Relaxed surfaces of AuBiTe (P213)

Miller indices refer to the conventional cell with roughly a = 6.9 Å. A slab's termination, or an adsorbate's site, needn't be the most stable one. Unless it was free, the lattice is the bulk crystal's, which may come from another functional.

A (100) slab with CO2H added as an adsorbate (8 Au, 8 Bi, 1 C, 1 H, 2 O and 8 Te atoms), relaxed in r2SCAN with the first 18 atoms held:
28
Lattice="6.9659 0 0 0 6.9659 0 0 0 26.6786" pbc="T T F"
Bi 0.929 5.886 5.859
Te 2.621 2.523 5.96
Au 0.096 3.397 6.84
Au 3.412 6.892 6.842
Te 6.12 0.775 7.375
Bi 4.395 4.285 7.531
Bi 2.559 1.031 9.45
Te 0.825 4.413 9.647
Au 6.926 0.112 10.262
Au 3.471 3.599 10.304
Te 4.314 6.22 11.068
Bi 6.041 2.66 11.261
Bi 0.925 6.143 12.918
Te 2.652 2.737 13.111
Au 3.495 0.116 13.874
Au 0.04 3.595 13.916
Te 6.141 0.93 14.532
Bi 4.407 4.514 14.728
Bi 2.715 1.009 16.558
Te 0.953 4.548 16.554
Au 0.041 0.181 17.258
Au 3.639 3.658 17.403
Bi 6.372 2.709 18.236
Te 4.489 6.314 18.216
C 2.923 3.105 19.346
O 1.776 2.865 19.684
O 3.896 3.033 20.286
H 3.466 2.771 21.121

A (100) slab with CO2H added as an adsorbate (8 Au, 8 Bi, 1 C, 1 H, 2 O and 8 Te atoms), relaxed in r2SCAN with the first 18 atoms held:
28
Lattice="6.9659 0 0 0 6.9659 0 0 0 26.6786" pbc="T T F"
Bi 0.929 5.886 5.859
Te 2.621 2.523 5.96
Au 0.096 3.397 6.84
Au 3.412 6.892 6.842
Te 6.12 0.775 7.375
Bi 4.395 4.285 7.531
Bi 2.559 1.031 9.45
Te 0.825 4.413 9.647
Au 6.926 0.112 10.262
Au 3.471 3.599 10.304
Te 4.314 6.22 11.068
Bi 6.041 2.66 11.261
Bi 0.925 6.143 12.918
Te 2.652 2.737 13.111
Au 3.495 0.116 13.874
Au 0.04 3.595 13.916
Te 6.141 0.93 14.532
Bi 4.407 4.514 14.728
Bi 2.602 0.803 16.635
Te 0.91 4.262 16.8
Au 3.524 3.472 17.346
Au 6.953 6.774 17.385
Bi 6.034 2.362 18.128
Te 4.368 6.019 18.223
H 0.961 4.019 19.916
C 6.369 3.04 20.395
O 0.449 3.815 20.712
O 5.571 2.665 21.193

A (100) slab (8 Au, 8 Bi and 8 Te atoms), relaxed in r2SCAN with the first 18 atoms held:
24
Lattice="6.9659 0 0 0 6.9659 0 0 0 26.6786" pbc="T T F"
Bi 0.929 5.886 5.859
Te 2.621 2.523 5.96
Au 0.096 3.397 6.84
Au 3.412 6.892 6.842
Te 6.12 0.775 7.375
Bi 4.395 4.285 7.531
Bi 2.559 1.031 9.45
Te 0.825 4.413 9.647
Au 6.926 0.112 10.262
Au 3.471 3.599 10.304
Te 4.314 6.22 11.068
Bi 6.041 2.66 11.261
Bi 0.925 6.143 12.918
Te 2.652 2.737 13.111
Au 3.495 0.116 13.874
Au 0.04 3.595 13.916
Te 6.141 0.93 14.532
Bi 4.407 4.514 14.728
Bi 2.567 0.792 16.647
Te 0.851 4.252 16.817
Au 3.559 3.398 17.344
Au 6.871 6.87 17.342
Te 4.342 6 18.217
Bi 6.048 2.397 18.326

A (100) slab with CO2H added as an adsorbate (8 Au, 8 Bi, 1 C, 1 H, 2 O and 8 Te atoms), relaxed in r2SCAN with the first 18 atoms held:
28
Lattice="6.9659 0 0 0 6.9659 0 0 0 26.6786" pbc="T T F"
Bi 0.929 5.886 5.859
Te 2.621 2.523 5.96
Au 0.096 3.397 6.84
Au 3.412 6.892 6.842
Te 6.12 0.775 7.375
Bi 4.395 4.285 7.531
Bi 2.559 1.031 9.45
Te 0.825 4.413 9.647
Au 6.926 0.112 10.262
Au 3.471 3.599 10.304
Te 4.314 6.22 11.068
Bi 6.041 2.66 11.261
Bi 0.925 6.143 12.918
Te 2.652 2.737 13.111
Au 3.495 0.116 13.874
Au 0.04 3.595 13.916
Te 6.141 0.93 14.532
Bi 4.407 4.514 14.728
Bi 2.568 0.728 16.618
Te 0.895 4.173 16.67
Au 3.51 3.362 17.293
Au 6.892 6.668 17.303
Bi 5.989 2.255 18.142
Te 4.344 5.928 18.165
O 6.743 3.393 20.09
O 5.207 1.841 20.442
C 5.978 2.736 20.855
H 5.999 2.974 21.927

A (100) slab (8 Au, 8 Bi and 8 Te atoms), relaxed in HSE06+D4 with the first 18 atoms held:
24
Lattice="6.9659 0 0 0 6.9659 0 0 0 26.6786" pbc="T T F"
Bi 0.929 5.886 5.859
Te 2.621 2.523 5.96
Au 0.096 3.397 6.84
Au 3.412 6.892 6.842
Te 6.12 0.775 7.375
Bi 4.395 4.285 7.531
Bi 2.559 1.031 9.45
Te 0.825 4.413 9.647
Au 6.926 0.112 10.262
Au 3.471 3.599 10.304
Te 4.314 6.22 11.068
Bi 6.041 2.66 11.261
Bi 0.925 6.143 12.918
Te 2.652 2.737 13.111
Au 3.495 0.116 13.874
Au 0.04 3.595 13.916
Te 6.141 0.93 14.532
Bi 4.407 4.514 14.728
Bi 2.498 0.741 16.547
Te 0.794 4.198 16.671
Au 3.454 3.347 17.217
Au 6.786 6.771 17.174
Bi 5.951 2.325 18.114
Te 4.272 5.938 18.064

A (100) slab with CO2H added as an adsorbate (8 Au, 8 Bi, 1 C, 1 H, 2 O and 8 Te atoms), relaxed in HSE06+D4 with the first 18 atoms held:
28
Lattice="6.9659 0 0 0 6.9659 0 0 0 26.6786" pbc="T T F"
Bi 0.929 5.886 5.859
Te 2.621 2.523 5.96
Au 0.096 3.397 6.84
Au 3.412 6.892 6.842
Te 6.12 0.775 7.375
Bi 4.395 4.285 7.531
Bi 2.559 1.031 9.45
Te 0.825 4.413 9.647
Au 6.926 0.112 10.262
Au 3.471 3.599 10.304
Te 4.314 6.22 11.068
Bi 6.041 2.66 11.261
Bi 0.925 6.143 12.918
Te 2.652 2.737 13.111
Au 3.495 0.116 13.874
Au 0.04 3.595 13.916
Te 6.141 0.93 14.532
Bi 4.407 4.514 14.728
Te 0.968 4.547 16.44
Bi 2.686 0.996 16.486
Au 0.007 0.118 17.156
Au 3.619 3.635 17.312
Bi 6.37 2.691 18.064
Te 4.455 6.272 18.093
C 2.891 3.046 19.225
O 1.736 2.842 19.542
O 3.845 2.904 20.16
H 3.406 2.631 20.983
